Relaxed structures from a DFT study of an adlayer of SiH on Mo/Si-terminated tetragonal MoSi2(110)

They can include metastable forms and reference structures, such as a clean host or a free molecule. Learned potentials proposed many of the starting structures, and made any amorphous part.

A slab (HMo28Si57), relaxed in rev-vdW-DF2 with the first 42 atoms held:
86
Lattice="12.0174 0 0 -6.0044 10.4182 0 0 0 25" pbc="T T F"
Si 10.746 0.245 6
Mo 8.155 0.744 6
Si 5.564 1.243 6
Si 3.021 1.733 6
Mo 0.43 2.232 6
Si 9.857 2.732 6
Si 7.314 3.222 6
Mo 4.723 3.721 6
Si 2.132 4.22 6
Si -0.411 4.71 6
Mo -3.002 5.209 6
Si 6.424 5.708 6
Si 3.881 6.198 6
Mo 1.29 6.697 6
Si -1.301 7.197 6
Si -3.844 7.686 6
Mo 5.583 8.186 6
Si 2.992 8.685 6
Si 0.449 9.175 6
Mo -2.142 9.674 6
Si -4.733 10.173 6
Mo 0 0 8.274
Si 9.426 0.499 8.274
Si 6.884 0.989 8.274
Mo 4.293 1.488 8.274
Si 1.702 1.988 8.274
Si -0.841 2.477 8.274
Mo 8.585 2.977 8.274
Si 5.994 3.476 8.274
Si 3.451 3.966 8.274
Mo 0.86 4.465 8.274
Si -1.731 4.964 8.274
Si 7.744 5.454 8.274
Mo 5.153 5.953 8.274
Si 2.562 6.452 8.274
Si 0.019 6.942 8.274
Mo -2.572 7.441 8.274
Si 6.854 7.941 8.274
Si 4.312 8.431 8.274
Mo 1.721 8.93 8.274
Si -0.871 9.429 8.274
Si -3.413 9.919 8.274
Mo 8.151 0.752 10.51
Mo 0.432 2.241 10.5
Mo 4.722 3.714 10.5
Mo -2.997 5.203 10.51
Mo 1.29 6.691 10.512
Si -3.823 7.683 10.536
Si 2.972 8.691 10.536
Mo -2.141 9.682 10.512
Si 10.749 0.253 10.6
Si 5.564 1.249 10.567
Si 3.016 1.736 10.562
Si 9.861 2.728 10.562
Si 7.311 3.227 10.562
Si 2.137 4.219 10.562
Si -0.411 4.706 10.567
Si 6.422 5.703 10.599
Si 3.883 6.194 10.6
Si -1.284 7.193 10.552
Mo 5.583 8.187 10.595
Si 0.432 9.181 10.552
Si -4.734 10.18 10.601
Mo 4.29 1.519 12.712
Mo 8.586 2.978 12.711
Mo 0.863 4.438 12.712
Mo -2.525 7.431 12.691
Mo 1.675 8.945 12.691
Mo -0.001 -0.001 12.788
Si 9.368 0.511 12.84
Si 6.899 0.996 12.816
Si 1.671 1.966 12.796
Si -0.818 2.454 12.798
Si 5.972 3.502 12.796
Si 3.482 3.991 12.794
Si -1.744 4.961 12.816
Si 7.804 5.445 12.84
Mo 5.154 5.959 12.786
Si 0.059 6.933 12.831
Si 7.043 7.9 12.822
Si 4.122 8.467 12.822
Si -0.91 9.443 12.83
Si 2.504 6.456 12.853
Si -3.357 9.919 12.853
Si 5.587 8.204 14.524
H 5.583 8.186 16.023

A slab (HMo28Si57), relaxed in rev-vdW-DF2 with the first 42 atoms held:
86
Lattice="12.0174 0 0 -6.0044 10.4182 0 0 0 25" pbc="T T F"
Si 10.746 0.245 6
Mo 8.155 0.744 6
Si 5.564 1.243 6
Si 3.021 1.733 6
Mo 0.43 2.232 6
Si 9.857 2.732 6
Si 7.314 3.222 6
Mo 4.723 3.721 6
Si 2.132 4.22 6
Si -0.411 4.71 6
Mo -3.002 5.209 6
Si 6.424 5.708 6
Si 3.881 6.198 6
Mo 1.29 6.697 6
Si -1.301 7.197 6
Si -3.844 7.686 6
Mo 5.583 8.186 6
Si 2.992 8.685 6
Si 0.449 9.175 6
Mo -2.142 9.674 6
Si -4.733 10.173 6
Mo 0 0 8.274
Si 9.426 0.499 8.274
Si 6.884 0.989 8.274
Mo 4.293 1.488 8.274
Si 1.702 1.988 8.274
Si -0.841 2.477 8.274
Mo 8.585 2.977 8.274
Si 5.994 3.476 8.274
Si 3.451 3.966 8.274
Mo 0.86 4.465 8.274
Si -1.731 4.964 8.274
Si 7.744 5.454 8.274
Mo 5.153 5.953 8.274
Si 2.562 6.452 8.274
Si 0.019 6.942 8.274
Mo -2.572 7.441 8.274
Si 6.854 7.941 8.274
Si 4.312 8.431 8.274
Mo 1.721 8.93 8.274
Si -0.871 9.429 8.274
Si -3.413 9.919 8.274
Mo 8.161 0.739 10.51
Mo 0.426 2.23 10.51
Mo -3.003 5.21 10.512
Mo 1.288 6.699 10.511
Mo 5.584 8.192 10.501
Mo -2.142 9.672 10.513
Si 10.746 0.243 10.565
Si 5.574 1.234 10.58
Si 3.01 1.729 10.582
Si 9.865 2.728 10.559
Si 7.317 3.216 10.565
Mo 4.721 3.711 10.583
Si 2.128 4.218 10.566
Si -0.42 4.713 10.56
Si 6.425 5.711 10.585
Si 3.884 6.202 10.582
Si -1.3 7.196 10.563
Si -3.85 7.686 10.56
Si 2.994 8.682 10.562
Si 0.445 9.175 10.57
Si -4.727 10.171 10.569
Mo 8.61 2.965 12.706
Mo 0.837 4.475 12.707
Mo 5.16 5.981 12.749
Mo -2.575 7.447 12.708
Mo 1.722 8.927 12.718
Mo 6.012 10.407 12.715
Si 9.413 0.495 12.808
Si 6.93 0.984 12.819
Mo 4.29 1.475 12.779
Si 1.656 1.994 12.826
Si -0.814 2.477 12.822
Si -1.757 4.963 12.819
Si 7.784 5.45 12.831
Si 2.526 6.461 12.82
Si 0.03 6.946 12.803
Si 6.835 7.945 12.795
Si 4.331 8.426 12.795
Si -0.903 9.44 12.823
Si -3.377 9.92 12.827
Si 6.083 3.483 12.886
Si 3.372 4.01 12.886
H 4.323 1.767 14.618
Si 4.673 3.463 14.787

A slab (HMo28Si57), relaxed in rev-vdW-DF2 with the first 42 atoms held:
86
Lattice="12.0174 0 0 -6.0044 10.4182 0 0 0 25" pbc="T T F"
Si 10.746 0.245 6
Mo 8.155 0.744 6
Si 5.564 1.243 6
Si 3.021 1.733 6
Mo 0.43 2.232 6
Si 9.857 2.732 6
Si 7.314 3.222 6
Mo 4.723 3.721 6
Si 2.132 4.22 6
Si -0.411 4.71 6
Mo -3.002 5.209 6
Si 6.424 5.708 6
Si 3.881 6.198 6
Mo 1.29 6.697 6
Si -1.301 7.197 6
Si -3.844 7.686 6
Mo 5.583 8.186 6
Si 2.992 8.685 6
Si 0.449 9.175 6
Mo -2.142 9.674 6
Si -4.733 10.173 6
Mo 0 0 8.274
Si 9.426 0.499 8.274
Si 6.884 0.989 8.274
Mo 4.293 1.488 8.274
Si 1.702 1.988 8.274
Si -0.841 2.477 8.274
Mo 8.585 2.977 8.274
Si 5.994 3.476 8.274
Si 3.451 3.966 8.274
Mo 0.86 4.465 8.274
Si -1.731 4.964 8.274
Si 7.744 5.454 8.274
Mo 5.153 5.953 8.274
Si 2.562 6.452 8.274
Si 0.019 6.942 8.274
Mo -2.572 7.441 8.274
Si 6.854 7.941 8.274
Si 4.312 8.431 8.274
Mo 1.721 8.93 8.274
Si -0.871 9.429 8.274
Si -3.413 9.919 8.274
Mo 8.159 0.759 10.497
Mo 0.432 2.236 10.525
Mo 4.726 3.719 10.54
Mo 9.012 5.21 10.505
Mo 5.58 8.187 10.52
Mo -2.147 9.661 10.497
Si 10.745 0.252 10.559
Si 5.568 1.233 10.551
Si 3.018 1.72 10.561
Si 9.863 2.735 10.567
Si 7.312 3.228 10.57
Si 2.152 4.218 10.607
Si -0.416 4.708 10.57
Si 6.422 5.709 10.578
Si 3.876 6.195 10.605
Mo 1.291 6.69 10.555
Si -1.297 7.189 10.574
Si -3.849 7.684 10.56
Si 2.994 8.699 10.562
Si 0.444 9.184 10.551
Si -4.734 10.166 10.559
Mo 4.312 1.429 12.7
Mo 8.596 2.991 12.717
Mo -2.583 7.43 12.715
Mo 1.698 8.997 12.701
Mo 6.013 10.415 12.708
Si 9.403 0.519 12.793
Si 6.908 1.03 12.79
Si 1.69 1.942 12.831
Si -0.805 2.484 12.838
Si 5.997 3.453 12.849
Mo 0.865 4.428 12.796
Si -1.734 4.957 12.818
Si 7.762 5.454 12.806
Mo 5.146 5.97 12.758
Si 6.829 7.928 12.813
Si 4.339 8.466 12.833
Si -0.894 9.397 12.788
Si -3.392 9.902 12.795
Si 3.514 3.799 12.889
Si 2.559 6.67 12.884
Si 0.019 6.968 12.855
H 0.944 4.708 14.586
Si 2.78 5.166 14.622

A slab (HMo28Si57), relaxed in rev-vdW-DF2 with the first 42 atoms held:
86
Lattice="12.0174 0 0 -6.0044 10.4182 0 0 0 25" pbc="T T F"
Si 10.746 0.245 6
Mo 8.155 0.744 6
Si 5.564 1.243 6
Si 3.021 1.733 6
Mo 0.43 2.232 6
Si 9.857 2.732 6
Si 7.314 3.222 6
Mo 4.723 3.721 6
Si 2.132 4.22 6
Si -0.411 4.71 6
Mo -3.002 5.209 6
Si 6.424 5.708 6
Si 3.881 6.198 6
Mo 1.29 6.697 6
Si -1.301 7.197 6
Si -3.844 7.686 6
Mo 5.583 8.186 6
Si 2.992 8.685 6
Si 0.449 9.175 6
Mo -2.142 9.674 6
Si -4.733 10.173 6
Mo 0 0 8.274
Si 9.426 0.499 8.274
Si 6.884 0.989 8.274
Mo 4.293 1.488 8.274
Si 1.702 1.988 8.274
Si -0.841 2.477 8.274
Mo 8.585 2.977 8.274
Si 5.994 3.476 8.274
Si 3.451 3.966 8.274
Mo 0.86 4.465 8.274
Si -1.731 4.964 8.274
Si 7.744 5.454 8.274
Mo 5.153 5.953 8.274
Si 2.562 6.452 8.274
Si 0.019 6.942 8.274
Mo -2.572 7.441 8.274
Si 6.854 7.941 8.274
Si 4.312 8.431 8.274
Mo 1.721 8.93 8.274
Si -0.871 9.429 8.274
Si -3.413 9.919 8.274
Mo 8.161 0.764 10.497
Si 5.573 1.23 10.548
Mo 0.435 2.231 10.521
Mo 4.725 3.718 10.542
Mo -3.003 5.209 10.505
Mo 1.287 6.701 10.542
Mo 5.577 8.188 10.521
Si 0.439 9.189 10.547
Mo -2.149 9.654 10.497
Si 10.746 0.256 10.563
Si 3.021 1.711 10.558
Si 9.865 2.739 10.556
Si 7.31 3.231 10.573
Si 2.137 4.226 10.611
Si -0.402 4.711 10.578
Si 6.414 5.707 10.578
Si 3.875 6.194 10.611
Si -1.298 7.187 10.574
Si -3.853 7.68 10.556
Si 2.992 8.707 10.558
Si -4.734 10.162 10.563
Mo -0.001 0.001 12.711
Mo 4.327 1.4 12.693
Mo 8.609 3.012 12.708
Mo -2.598 7.407 12.708
Mo 1.684 9.019 12.693
Si 9.399 0.53 12.803
Si 6.915 1.062 12.802
Si 1.681 1.936 12.839
Si -0.804 2.502 12.821
Si 3.484 3.691 12.848
Mo 0.905 4.436 12.792
Si -1.724 4.962 12.797
Si 7.736 5.457 12.797
Mo 5.106 5.984 12.791
Si 2.527 6.727 12.849
Si 6.816 7.917 12.821
Si 4.33 8.483 12.839
Si -0.903 9.357 12.801
Si -3.387 9.889 12.803
Si 5.995 3.452 12.878
Si 0.016 6.967 12.878
Si 3.009 5.21 14.439
H 3.008 5.209 15.939

A slab (H3Mo28Si59), relaxed in rev-vdW-DF2 with the first 42 atoms held:
90
Lattice="12.0174 0 0 -6.0044 10.4182 0 0 0 25" pbc="T T F"
Si 10.746 0.245 6
Mo 8.155 0.744 6
Si 5.564 1.243 6
Si 3.021 1.733 6
Mo 0.43 2.232 6
Si 9.857 2.732 6
Si 7.314 3.222 6
Mo 4.723 3.721 6
Si 2.132 4.22 6
Si -0.411 4.71 6
Mo -3.002 5.209 6
Si 6.424 5.708 6
Si 3.881 6.198 6
Mo 1.29 6.697 6
Si -1.301 7.197 6
Si -3.844 7.686 6
Mo 5.583 8.186 6
Si 2.992 8.685 6
Si 0.449 9.175 6
Mo -2.142 9.674 6
Si -4.733 10.173 6
Mo 0 0 8.274
Si 9.426 0.499 8.274
Si 6.884 0.989 8.274
Mo 4.293 1.488 8.274
Si 1.702 1.988 8.274
Si -0.841 2.477 8.274
Mo 8.585 2.977 8.274
Si 5.994 3.476 8.274
Si 3.451 3.966 8.274
Mo 0.86 4.465 8.274
Si -1.731 4.964 8.274
Si 7.744 5.454 8.274
Mo 5.153 5.953 8.274
Si 2.562 6.452 8.274
Si 0.019 6.942 8.274
Mo -2.572 7.441 8.274
Si 6.854 7.941 8.274
Si 4.312 8.431 8.274
Mo 1.721 8.93 8.274
Si -0.871 9.429 8.274
Si -3.413 9.919 8.274
Mo 8.156 0.746 10.515
Si 9.837 2.736 10.537
Mo 4.728 3.711 10.533
Mo 9.01 5.206 10.506
Mo 1.282 6.684 10.48
Si -1.287 7.183 10.54
Si -3.832 7.692 10.516
Mo 5.584 8.201 10.545
Si 2.977 8.679 10.514
Si 0.426 9.156 10.536
Mo -2.133 9.683 10.51
Si 10.745 0.252 10.622
Si 5.6 1.247 10.553
Si 3.042 1.728 10.557
Mo 0.428 2.242 10.571
Si 7.292 3.231 10.583
Si 2.136 4.216 10.598
Si -0.414 4.705 10.595
Si 6.424 5.727 10.579
Si 3.873 6.205 10.569
Si -4.732 10.183 10.617
Mo 8.506 2.995 12.743
Mo 5.132 6.073 12.735
Mo -2.547 7.421 12.662
Mo 1.681 8.863 12.655
Mo -0.001 0.006 12.841
Si 6.876 0.796 12.786
Mo 4.323 1.474 12.797
Si 1.881 1.964 12.826
Si -1.03 2.502 12.784
Mo 0.864 4.421 12.778
Si -1.783 4.961 12.834
Si 7.781 5.491 12.832
Si 2.513 6.424 12.784
Si 0.029 6.891 12.793
Si 7.009 7.944 12.769
Si 4.154 8.507 12.771
Si -0.895 9.36 12.833
Si -3.319 9.899 12.847
Si 9.341 0.483 12.88
Si 5.948 3.746 12.868
Si 3.489 4.044 12.869
H 3.634 1.729 14.401
Si 0.381 2.097 14.521
Si 6.479 2.245 14.514
Si 5.604 8.329 14.516
H 0.379 2.311 16.003
H 5.571 8.154 16.002

A slab (H3Mo28Si59), relaxed in rev-vdW-DF2 with the first 42 atoms held:
90
Lattice="12.0174 0 0 -6.0044 10.4182 0 0 0 25" pbc="T T F"
Si 10.746 0.245 6
Mo 8.155 0.744 6
Si 5.564 1.243 6
Si 3.021 1.733 6
Mo 0.43 2.232 6
Si 9.857 2.732 6
Si 7.314 3.222 6
Mo 4.723 3.721 6
Si 2.132 4.22 6
Si -0.411 4.71 6
Mo -3.002 5.209 6
Si 6.424 5.708 6
Si 3.881 6.198 6
Mo 1.29 6.697 6
Si -1.301 7.197 6
Si -3.844 7.686 6
Mo 5.583 8.186 6
Si 2.992 8.685 6
Si 0.449 9.175 6
Mo -2.142 9.674 6
Si -4.733 10.173 6
Mo 0 0 8.274
Si 9.426 0.499 8.274
Si 6.884 0.989 8.274
Mo 4.293 1.488 8.274
Si 1.702 1.988 8.274
Si -0.841 2.477 8.274
Mo 8.585 2.977 8.274
Si 5.994 3.476 8.274
Si 3.451 3.966 8.274
Mo 0.86 4.465 8.274
Si -1.731 4.964 8.274
Si 7.744 5.454 8.274
Mo 5.153 5.953 8.274
Si 2.562 6.452 8.274
Si 0.019 6.942 8.274
Mo -2.572 7.441 8.274
Si 6.854 7.941 8.274
Si 4.312 8.431 8.274
Mo 1.721 8.93 8.274
Si -0.871 9.429 8.274
Si -3.413 9.919 8.274
Mo 8.146 0.74 10.529
Si 3.029 1.724 10.547
Si 9.844 2.742 10.544
Si 7.296 3.235 10.549
Mo 4.722 3.72 10.507
Mo -3.001 5.219 10.506
Mo 1.293 6.705 10.507
Si -3.826 7.686 10.535
Mo 5.613 8.17 10.498
Si 2.944 8.698 10.487
Mo -2.142 9.676 10.516
Si 10.745 0.232 10.621
Si 5.577 1.244 10.561
Mo 0.424 2.211 10.614
Si 2.127 4.219 10.589
Si -0.409 4.718 10.591
Si 6.431 5.7 10.579
Si 3.872 6.174 10.567
Si -1.286 7.193 10.553
Si 0.431 9.178 10.579
Si -4.735 10.17 10.616
Si 4.193 8.312 12.509
Mo 4.317 1.482 12.691
Mo 8.541 3.031 12.686
Mo -2.54 7.46 12.689
Si 9.379 0.658 12.824
Si 5.971 3.48 12.833
Si 3.51 3.994 12.832
Mo 0.853 4.46 12.751
Si -1.77 5.019 12.848
Si 7.764 5.498 12.829
Mo 5.154 6.003 12.757
Si 0.061 6.936 12.816
Si 6.954 7.963 12.785
Mo 1.772 8.904 12.766
Si -0.873 9.441 12.825
Si 6.897 1.005 12.873
Si 1.873 2.033 12.857
Si -0.992 2.616 12.878
Si 2.513 6.407 12.877
Si -3.354 9.917 12.866
Mo 5.867 10.293 12.894
Si 0.361 1.835 14.563
Si 5.407 7.88 14.637
Si 3.614 9.512 14.627
H 6.222 7.984 15.902
H 3.537 10.281 15.931
H 0.492 2.131 16.027

A slab (H3Mo28Si59), relaxed in rev-vdW-DF2 with the first 42 atoms held:
90
Lattice="12.0174 0 0 -6.0044 10.4182 0 0 0 25" pbc="T T F"
Si 10.746 0.245 6
Mo 8.155 0.744 6
Si 5.564 1.243 6
Si 3.021 1.733 6
Mo 0.43 2.232 6
Si 9.857 2.732 6
Si 7.314 3.222 6
Mo 4.723 3.721 6
Si 2.132 4.22 6
Si -0.411 4.71 6
Mo -3.002 5.209 6
Si 6.424 5.708 6
Si 3.881 6.198 6
Mo 1.29 6.697 6
Si -1.301 7.197 6
Si -3.844 7.686 6
Mo 5.583 8.186 6
Si 2.992 8.685 6
Si 0.449 9.175 6
Mo -2.142 9.674 6
Si -4.733 10.173 6
Mo 0 0 8.274
Si 9.426 0.499 8.274
Si 6.884 0.989 8.274
Mo 4.293 1.488 8.274
Si 1.702 1.988 8.274
Si -0.841 2.477 8.274
Mo 8.585 2.977 8.274
Si 5.994 3.476 8.274
Si 3.451 3.966 8.274
Mo 0.86 4.465 8.274
Si -1.731 4.964 8.274
Si 7.744 5.454 8.274
Mo 5.153 5.953 8.274
Si 2.562 6.452 8.274
Si 0.019 6.942 8.274
Mo -2.572 7.441 8.274
Si 6.854 7.941 8.274
Si 4.312 8.431 8.274
Mo 1.721 8.93 8.274
Si -0.871 9.429 8.274
Si -3.413 9.919 8.274
Mo 8.153 0.748 10.496
Si 5.583 1.242 10.545
Si 3.042 1.733 10.515
Mo 0.43 2.234 10.539
Si 9.837 2.735 10.515
Si 7.295 3.226 10.545
Mo 4.726 3.719 10.496
Mo 9.012 5.205 10.499
Si -1.302 7.19 10.527
Si -3.841 7.696 10.527
Mo -2.138 9.681 10.499
Si 10.745 0.253 10.615
Si 2.133 4.214 10.614
Si -0.413 4.706 10.618
Si 6.435 5.71 10.578
Si 3.896 6.19 10.555
Mo 1.287 6.689 10.574
Mo 5.587 8.196 10.575
Si 2.978 8.695 10.555
Si 0.439 9.176 10.577
Si -4.73 10.18 10.617
Mo 4.334 1.498 12.676
Si 1.858 1.96 12.742
Si -0.998 2.507 12.742
Mo 8.544 2.97 12.676
Mo 5.177 5.976 12.727
Mo -2.572 7.444 12.663
Mo 1.698 8.911 12.726
Mo 0.012 0.077 12.832
Si 9.335 0.505 12.845
Si 6.906 0.961 12.807
Si 5.972 3.509 12.807
Si 3.544 3.964 12.845
Mo 0.849 4.389 12.833
Si -1.812 4.978 12.848
Si 7.785 5.442 12.839
Si 2.681 6.435 12.826
Si -0.113 7.015 12.83
Si 6.987 7.872 12.83
Si 4.193 8.452 12.826
Si -0.911 9.445 12.838
Si -3.331 9.909 12.847
Si 0.43 2.231 14.504
Si 1.193 6.322 14.566
Si 5.68 8.562 14.566
H 0.431 2.235 16.002
H 1.261 6.683 16.018
H 5.614 8.211 16.02

A slab (H3Mo28Si59), relaxed in rev-vdW-DF2 with the first 42 atoms held:
90
Lattice="12.0174 0 0 -6.0044 10.4182 0 0 0 25" pbc="T T F"
Si 10.746 0.245 6
Mo 8.155 0.744 6
Si 5.564 1.243 6
Si 3.021 1.733 6
Mo 0.43 2.232 6
Si 9.857 2.732 6
Si 7.314 3.222 6
Mo 4.723 3.721 6
Si 2.132 4.22 6
Si -0.411 4.71 6
Mo -3.002 5.209 6
Si 6.424 5.708 6
Si 3.881 6.198 6
Mo 1.29 6.697 6
Si -1.301 7.197 6
Si -3.844 7.686 6
Mo 5.583 8.186 6
Si 2.992 8.685 6
Si 0.449 9.175 6
Mo -2.142 9.674 6
Si -4.733 10.173 6
Mo 0 0 8.274
Si 9.426 0.499 8.274
Si 6.884 0.989 8.274
Mo 4.293 1.488 8.274
Si 1.702 1.988 8.274
Si -0.841 2.477 8.274
Mo 8.585 2.977 8.274
Si 5.994 3.476 8.274
Si 3.451 3.966 8.274
Mo 0.86 4.465 8.274
Si -1.731 4.964 8.274
Si 7.744 5.454 8.274
Mo 5.153 5.953 8.274
Si 2.562 6.452 8.274
Si 0.019 6.942 8.274
Mo -2.572 7.441 8.274
Si 6.854 7.941 8.274
Si 4.312 8.431 8.274
Mo 1.721 8.93 8.274
Si -0.871 9.429 8.274
Si -3.413 9.919 8.274
Mo 8.156 0.748 10.503
Mo 0.434 2.23 10.511
Mo -2.998 5.21 10.509
Mo 5.585 8.191 10.505
Mo -2.144 9.674 10.503
Si 10.745 0.251 10.556
Si 5.573 1.241 10.566
Si 3.02 1.73 10.569
Si 9.861 2.729 10.558
Si 7.315 3.224 10.572
Mo 4.73 3.731 10.553
Si 2.138 4.217 10.568
Si -0.43 4.704 10.563
Si 6.451 5.709 10.561
Si 3.89 6.192 10.562
Mo 1.275 6.698 10.595
Si -1.306 7.205 10.578
Si -3.852 7.693 10.561
Si 3.001 8.696 10.562
Si 0.441 9.184 10.583
Si -4.73 10.169 10.56
Mo 12.014 0.002 12.706
Mo 4.301 1.467 12.711
Mo 8.599 2.963 12.709
Mo 0.844 4.418 12.749
Mo 5.163 5.974 12.738
Mo -2.596 7.465 12.712
Si 9.4 0.493 12.79
Si 6.905 0.999 12.828
Si 1.667 1.944 12.826
Si -0.823 2.476 12.791
Si 6.009 3.466 12.84
Si -1.791 4.949 12.849
Si 7.775 5.448 12.838
Si 2.654 6.542 12.763
Si 6.819 7.937 12.826
Si 4.36 8.464 12.833
Mo 1.736 8.973 12.775
Si -0.902 9.432 12.819
Si -3.392 9.924 12.807
Si 3.398 3.821 12.869
Si -0.111 6.848 12.918
H 0.802 4.443 14.686
Si 4.239 4.939 14.819
Si 1.932 5.622 14.863
Si 0.962 7.779 14.861
H 0.006 8.229 15.94
H 4.79 4.174 15.996

A slab (H7Mo28Si63), relaxed in rev-vdW-DF2 with the first 42 atoms held:
98
Lattice="12.0174 0 0 -6.0044 10.4182 0 0 0 25" pbc="T T F"
Si 10.746 0.245 6
Mo 8.155 0.744 6
Si 5.564 1.243 6
Si 3.021 1.733 6
Mo 0.43 2.232 6
Si 9.857 2.732 6
Si 7.314 3.222 6
Mo 4.723 3.721 6
Si 2.132 4.22 6
Si -0.411 4.71 6
Mo -3.002 5.209 6
Si 6.424 5.708 6
Si 3.881 6.198 6
Mo 1.29 6.697 6
Si -1.301 7.197 6
Si -3.844 7.686 6
Mo 5.583 8.186 6
Si 2.992 8.685 6
Si 0.449 9.175 6
Mo -2.142 9.674 6
Si -4.733 10.173 6
Mo 0 0 8.274
Si 9.426 0.499 8.274
Si 6.884 0.989 8.274
Mo 4.293 1.488 8.274
Si 1.702 1.988 8.274
Si -0.841 2.477 8.274
Mo 8.585 2.977 8.274
Si 5.994 3.476 8.274
Si 3.451 3.966 8.274
Mo 0.86 4.465 8.274
Si -1.731 4.964 8.274
Si 7.744 5.454 8.274
Mo 5.153 5.953 8.274
Si 2.562 6.452 8.274
Si 0.019 6.942 8.274
Mo -2.572 7.441 8.274
Si 6.854 7.941 8.274
Si 4.312 8.431 8.274
Mo 1.721 8.93 8.274
Si -0.871 9.429 8.274
Si -3.413 9.919 8.274
Mo 8.147 0.727 10.546
Mo 0.422 2.215 10.535
Mo 4.717 3.715 10.502
Mo 9.006 5.219 10.516
Mo 1.299 6.716 10.528
Si -1.303 7.194 10.537
Si -3.835 7.683 10.529
Mo 5.606 8.177 10.514
Si 2.949 8.702 10.481
Mo -2.149 9.675 10.531
Si 10.744 0.242 10.597
Si 5.562 1.249 10.573
Si 3.006 1.734 10.585
Si 9.859 2.745 10.57
Si 7.3 3.229 10.559
Si 2.148 4.211 10.556
Si -0.427 4.707 10.555
Si 6.429 5.694 10.573
Si 3.879 6.165 10.575
Si 0.443 9.178 10.586
Si -4.737 10.174 10.568
Si 4.17 8.273 12.518
Mo 4.298 1.489 12.714
Mo 8.56 3.026 12.699
Mo 0.847 4.464 12.686
Si 0.015 6.918 12.685
Mo -2.537 7.473 12.728
Si 9.449 0.722 12.817
Si 5.971 3.486 12.827
Si 3.457 3.941 12.83
Si 7.732 5.482 12.837
Mo 5.147 5.988 12.762
Si 6.965 7.952 12.786
Si -3.435 9.968 12.815
Mo 5.911 10.333 12.803
Si 6.899 1.058 12.86
Si 1.636 1.986 12.916
Si -0.792 2.492 12.909
Si -1.734 4.896 12.908
Mo 1.738 8.898 12.908
Si -0.843 9.505 12.876
Si 2.587 6.298 13.085
Si 5.468 7.912 14.604
Si 3.756 9.616 14.56
Si -1.911 8.58 14.913
Si 0.381 5.365 15.037
Si -1.916 6.151 14.984
Si 0.395 9.263 15.079
Si 1.722 7.341 15.219
H 6.577 0.063 15.938
H -2.763 9.38 15.857
H 3.493 10.184 15.936
H -2.967 5.721 15.974
H 6.111 7.93 15.969
H 2.856 7.585 16.192
H 0.533 4.561 16.307

A slab (H7Mo28Si63), relaxed in rev-vdW-DF2 with the first 42 atoms held:
98
Lattice="12.0174 0 0 -6.0044 10.4182 0 0 0 25" pbc="T T F"
Si 10.746 0.245 6
Mo 8.155 0.744 6
Si 5.564 1.243 6
Si 3.021 1.733 6
Mo 0.43 2.232 6
Si 9.857 2.732 6
Si 7.314 3.222 6
Mo 4.723 3.721 6
Si 2.132 4.22 6
Si -0.411 4.71 6
Mo -3.002 5.209 6
Si 6.424 5.708 6
Si 3.881 6.198 6
Mo 1.29 6.697 6
Si -1.301 7.197 6
Si -3.844 7.686 6
Mo 5.583 8.186 6
Si 2.992 8.685 6
Si 0.449 9.175 6
Mo -2.142 9.674 6
Si -4.733 10.173 6
Mo 0 0 8.274
Si 9.426 0.499 8.274
Si 6.884 0.989 8.274
Mo 4.293 1.488 8.274
Si 1.702 1.988 8.274
Si -0.841 2.477 8.274
Mo 8.585 2.977 8.274
Si 5.994 3.476 8.274
Si 3.451 3.966 8.274
Mo 0.86 4.465 8.274
Si -1.731 4.964 8.274
Si 7.744 5.454 8.274
Mo 5.153 5.953 8.274
Si 2.562 6.452 8.274
Si 0.019 6.942 8.274
Mo -2.572 7.441 8.274
Si 6.854 7.941 8.274
Si 4.312 8.431 8.274
Mo 1.721 8.93 8.274
Si -0.871 9.429 8.274
Si -3.413 9.919 8.274
Mo 8.153 0.735 10.527
Mo 0.438 2.254 10.536
Mo 4.724 3.719 10.532
Mo -3.003 5.214 10.535
Mo 1.294 6.706 10.508
Si -1.312 7.195 10.524
Si -3.869 7.683 10.546
Mo 5.576 8.163 10.536
Si 2.991 8.706 10.519
Si 0.434 9.195 10.528
Mo -2.151 9.656 10.519
Si 10.75 0.267 10.564
Si 5.575 1.242 10.574
Si 3.009 1.711 10.569
Si 9.867 2.732 10.582
Si 7.308 3.219 10.586
Si 2.15 4.216 10.582
Si -0.404 4.708 10.569
Si 6.427 5.692 10.578
Si 3.89 6.175 10.557
Si -4.737 10.172 10.56
Mo 4.296 1.43 12.7
Mo 8.596 3 12.715
Si 2.569 6.631 12.679
Si 0 6.949 12.676
Mo -2.568 7.429 12.706
Si 4.299 8.565 12.747
Mo 6.003 10.412 12.702
Si 3.471 3.748 12.819
Mo 0.92 4.522 12.836
Si 7.709 5.444 12.835
Mo 5.084 5.96 12.803
Si 6.851 7.938 12.833
Mo 1.71 8.945 12.791
Si -0.823 9.497 12.828
Si -3.446 9.916 12.826
Si 9.424 0.603 12.856
Si 6.919 1.035 12.891
Si 1.674 1.939 12.901
Si -0.757 2.477 12.911
Si 5.989 3.436 12.903
Si -1.709 4.869 12.86
Si 2.971 5.256 14.474
Si 5.024 7.441 14.79
Si -1.832 8.617 14.83
Si -2.252 6.115 14.878
Si 3.027 8.774 14.92
Si 0.137 5.634 15.101
Si 0.564 8.069 15.099
H 3.122 4.996 15.941
H 8.729 5.679 15.877
H 5.925 7.876 15.918
H -2.56 9.416 15.873
H 3.264 9.892 15.905
H 0.392 5.033 16.465
H 0.918 8.665 16.46
